Relaxed crystal structures

Tl2ZnTe2 (Ibam), relaxed in r2SCAN:
{"group": "Ibam", "cell": {"a": 7.162, "b": 13.948, "c": 6.82}, "sites": [["Tl", "8j", 0.1772, 0.3594, 0], ["Zn", "4a", 0, 0, 0.25], ["Te", "8j", 0.2005, 0.1081, 0]]}

CsZnInTe3 (C2/c), relaxed in r2SCAN:
{"group": "C2/c", "cell": {"a": 12.4, "b": 12.401, "c": 24.389, "beta": 97.31}, "sites": [["Cs", "8f", 0.9176, 0.1875, 0.4203], ["Cs", "8f", 0.6676, 0.9375, 0.4206], ["Zn", "4e", 0, 0.0613, 0.25], ["Zn", "4e", 0, 0.5637, 0.25], ["Zn", "8f", 0.2488, 0.8125, 0.25], ["In", "8f", 0.0309, 0.8125, 0.3734], ["In", "8f", 0.2811, 0.0625, 0.3743], ["Te", "8f", 0.8807, 0.9474, 0.3124], ["Te", "8f", 0.1505, 0.6775, 0.3124], ["Te", "8f", 0.1312, 0.1971, 0.3131], ["Te", "8f", 0.4004, 0.9278, 0.3131], ["Te", "8f", 0.1738, 0.937, 0.4464], ["Te", "8f", 0.9246, 0.6878, 0.4464]]}

CsZnGaTe3 (C2/c), relaxed in r2SCAN:
{"group": "C2/c", "cell": {"a": 12.078, "b": 12.078, "c": 24.116, "beta": 97.19}, "sites": [["Cs", "8f", 0.9193, 0.1883, 0.4243], ["Cs", "8f", 0.6677, 0.9368, 0.424], ["Zn", "4e", 0, 0.0584, 0.25], ["Zn", "4e", 0, 0.5666, 0.25], ["Zn", "8f", 0.2459, 0.8125, 0.2499], ["Ga", "8f", 0.0307, 0.8125, 0.3725], ["Ga", "8f", 0.2803, 0.0624, 0.3714], ["Te", "8f", 0.8855, 0.9436, 0.3163], ["Te", "8f", 0.1477, 0.6814, 0.3162], ["Te", "8f", 0.1355, 0.193, 0.3144], ["Te", "8f", 0.3966, 0.9319, 0.3144], ["Te", "8f", 0.1728, 0.9378, 0.439], ["Te", "8f", 0.9219, 0.687, 0.4388]]}

Cs2HgZn2GeTe6 (C2/c), relaxed in r2SCAN:
{"group": "C2/c", "cell": {"a": 12.344, "b": 12.32, "c": 24.085, "beta": 97.32}, "sites": [["Cs", "8f", 0.9112, 0.1983, 0.4232], ["Cs", "8f", 0.6753, 0.9269, 0.4241], ["Zn", "4e", 0, 0.0596, 0.25], ["Zn", "4e", 0, 0.5667, 0.25], ["Hg", "8f", 0.2618, 0.8125, 0.2505], ["Ge", "8f", 0.0316, 0.8134, 0.3777], ["Zn", "8f", 0.2798, 0.0626, 0.3714], ["Te", "8f", 0.8934, 0.9441, 0.3192], ["Te", "8f", 0.1404, 0.6814, 0.3198], ["Te", "8f", 0.1283, 0.1827, 0.3187], ["Te", "8f", 0.4065, 0.9436, 0.319], ["Te", "8f", 0.1747, 0.9299, 0.4405], ["Te", "8f", 0.9191, 0.6967, 0.4404]]}

K2HgZn2GeTe6 (C2/c), relaxed in r2SCAN:
{"group": "C2/c", "cell": {"a": 12.204, "b": 12.284, "c": 22.496, "beta": 97.43}, "sites": [["K", "8f", 0.9008, 0.2127, 0.4191], ["K", "8f", 0.6798, 0.9215, 0.4176], ["Zn", "4e", 0, 0.0649, 0.25], ["Zn", "4e", 0, 0.5705, 0.25], ["Hg", "8f", 0.2621, 0.8168, 0.2508], ["Ge", "8f", 0.0322, 0.8183, 0.3876], ["Zn", "8f", 0.2809, 0.0676, 0.3819], ["Te", "8f", 0.8939, 0.9506, 0.3245], ["Te", "8f", 0.1408, 0.6841, 0.3256], ["Te", "8f", 0.1273, 0.1872, 0.3246], ["Te", "8f", 0.4085, 0.9485, 0.3251], ["Te", "8f", 0.1844, 0.9263, 0.4543], ["Te", "8f", 0.9089, 0.7122, 0.454]]}

K2HgZn2SiTe6 (C2/c), relaxed in r2SCAN:
{"group": "C2/c", "cell": {"a": 12.16, "b": 12.263, "c": 22.379, "beta": 97.45}, "sites": [["K", "8f", 0.901, 0.2106, 0.4183], ["K", "8f", 0.6804, 0.9219, 0.419], ["Zn", "4e", 0, 0.0625, 0.25], ["Zn", "4e", 0, 0.5718, 0.25], ["Hg", "8f", 0.2601, 0.8165, 0.2509], ["Si", "8f", 0.0325, 0.8177, 0.3881], ["Zn", "8f", 0.2808, 0.067, 0.3809], ["Te", "8f", 0.8976, 0.9465, 0.3263], ["Te", "8f", 0.1378, 0.687, 0.3273], ["Te", "8f", 0.1274, 0.1871, 0.3242], ["Te", "8f", 0.4088, 0.9475, 0.3248], ["Te", "8f", 0.1793, 0.9247, 0.4529], ["Te", "8f", 0.9143, 0.7122, 0.4528]]}

Rb2HgZn2GeTe6 (C2/c), relaxed in r2SCAN:
{"group": "C2/c", "cell": {"a": 12.286, "b": 12.307, "c": 23.2, "beta": 97.48}, "sites": [["Rb", "8f", 0.9059, 0.2047, 0.4208], ["Rb", "8f", 0.6785, 0.923, 0.4207], ["Zn", "4e", 0, 0.0615, 0.25], ["Zn", "4e", 0, 0.5677, 0.25], ["Hg", "8f", 0.2618, 0.8139, 0.2505], ["Ge", "8f", 0.0325, 0.815, 0.383], ["Zn", "8f", 0.2808, 0.0641, 0.3767], ["Te", "8f", 0.8941, 0.9466, 0.3221], ["Te", "8f", 0.1407, 0.682, 0.3227], ["Te", "8f", 0.1281, 0.184, 0.3218], ["Te", "8f", 0.4076, 0.9451, 0.3221], ["Te", "8f", 0.1805, 0.9271, 0.4478], ["Te", "8f", 0.9151, 0.7031, 0.4475]]}

K2CdZn2GeTe6 (C2/c), relaxed in r2SCAN:
{"group": "C2/c", "cell": {"a": 12.187, "b": 12.271, "c": 22.525, "beta": 97.2}, "sites": [["K", "8f", 0.9029, 0.211, 0.4194], ["K", "8f", 0.6757, 0.9253, 0.4175], ["Zn", "4e", 0, 0.0692, 0.25], ["Zn", "4e", 0, 0.5678, 0.25], ["Cd", "8f", 0.2557, 0.818, 0.2506], ["Ge", "8f", 0.0316, 0.819, 0.388], ["Zn", "8f", 0.2799, 0.0687, 0.3813], ["Te", "8f", 0.8944, 0.9524, 0.3247], ["Te", "8f", 0.1398, 0.6839, 0.3257], ["Te", "8f", 0.1288, 0.1906, 0.3239], ["Te", "8f", 0.4056, 0.9468, 0.3245], ["Te", "8f", 0.1831, 0.9275, 0.4542], ["Te", "8f", 0.9069, 0.7136, 0.4539]]}

Rb2CdZn2GeTe6 (C2/c), relaxed in r2SCAN:
{"group": "C2/c", "cell": {"a": 12.271, "b": 12.291, "c": 23.239, "beta": 97.4}, "sites": [["Rb", "8f", 0.9083, 0.2027, 0.4211], ["Rb", "8f", 0.6757, 0.9253, 0.4208], ["Zn", "4e", 0, 0.0652, 0.25], ["Zn", "4e", 0, 0.5645, 0.25], ["Cd", "8f", 0.2558, 0.8143, 0.2505], ["Ge", "8f", 0.0324, 0.8152, 0.3833], ["Zn", "8f", 0.2803, 0.0643, 0.3762], ["Te", "8f", 0.8948, 0.9478, 0.3222], ["Te", "8f", 0.14, 0.6813, 0.3229], ["Te", "8f", 0.1298, 0.1868, 0.3212], ["Te", "8f", 0.4054, 0.9429, 0.3215], ["Te", "8f", 0.1802, 0.9275, 0.4477], ["Te", "8f", 0.9142, 0.7035, 0.4474]]}

Rb2CdZn2GeTe6 (P212121), relaxed in r2SCAN:
{"group": "P2_12_12_1", "cell": {"a": 13.779, "b": 13.729, "c": 8.787}, "sites": [["Rb", "4a", 0.1478, 0.8983, 0.3755], ["Rb", "4a", 0.1502, 0.8933, 0.8749], ["Zn", "4a", 0.3394, 0.701, 0.1251], ["Zn", "4a", 0.9178, 0.092, 0.1378], ["Ge", "4a", 0.347, 0.6885, 0.6245], ["Cd", "4a", 0.9322, 0.0883, 0.6162], ["Te", "4a", 0.3674, 0.8874, 0.1281], ["Te", "4a", 0.1519, 0.6815, 0.1296], ["Te", "4a", 0.1567, 0.6747, 0.6166], ["Te", "4a", 0.1121, 0.1274, 0.126], ["Te", "4a", 0.9203, 0.8964, 0.1267], ["Te", "4a", 0.9254, 0.8816, 0.6246]]}
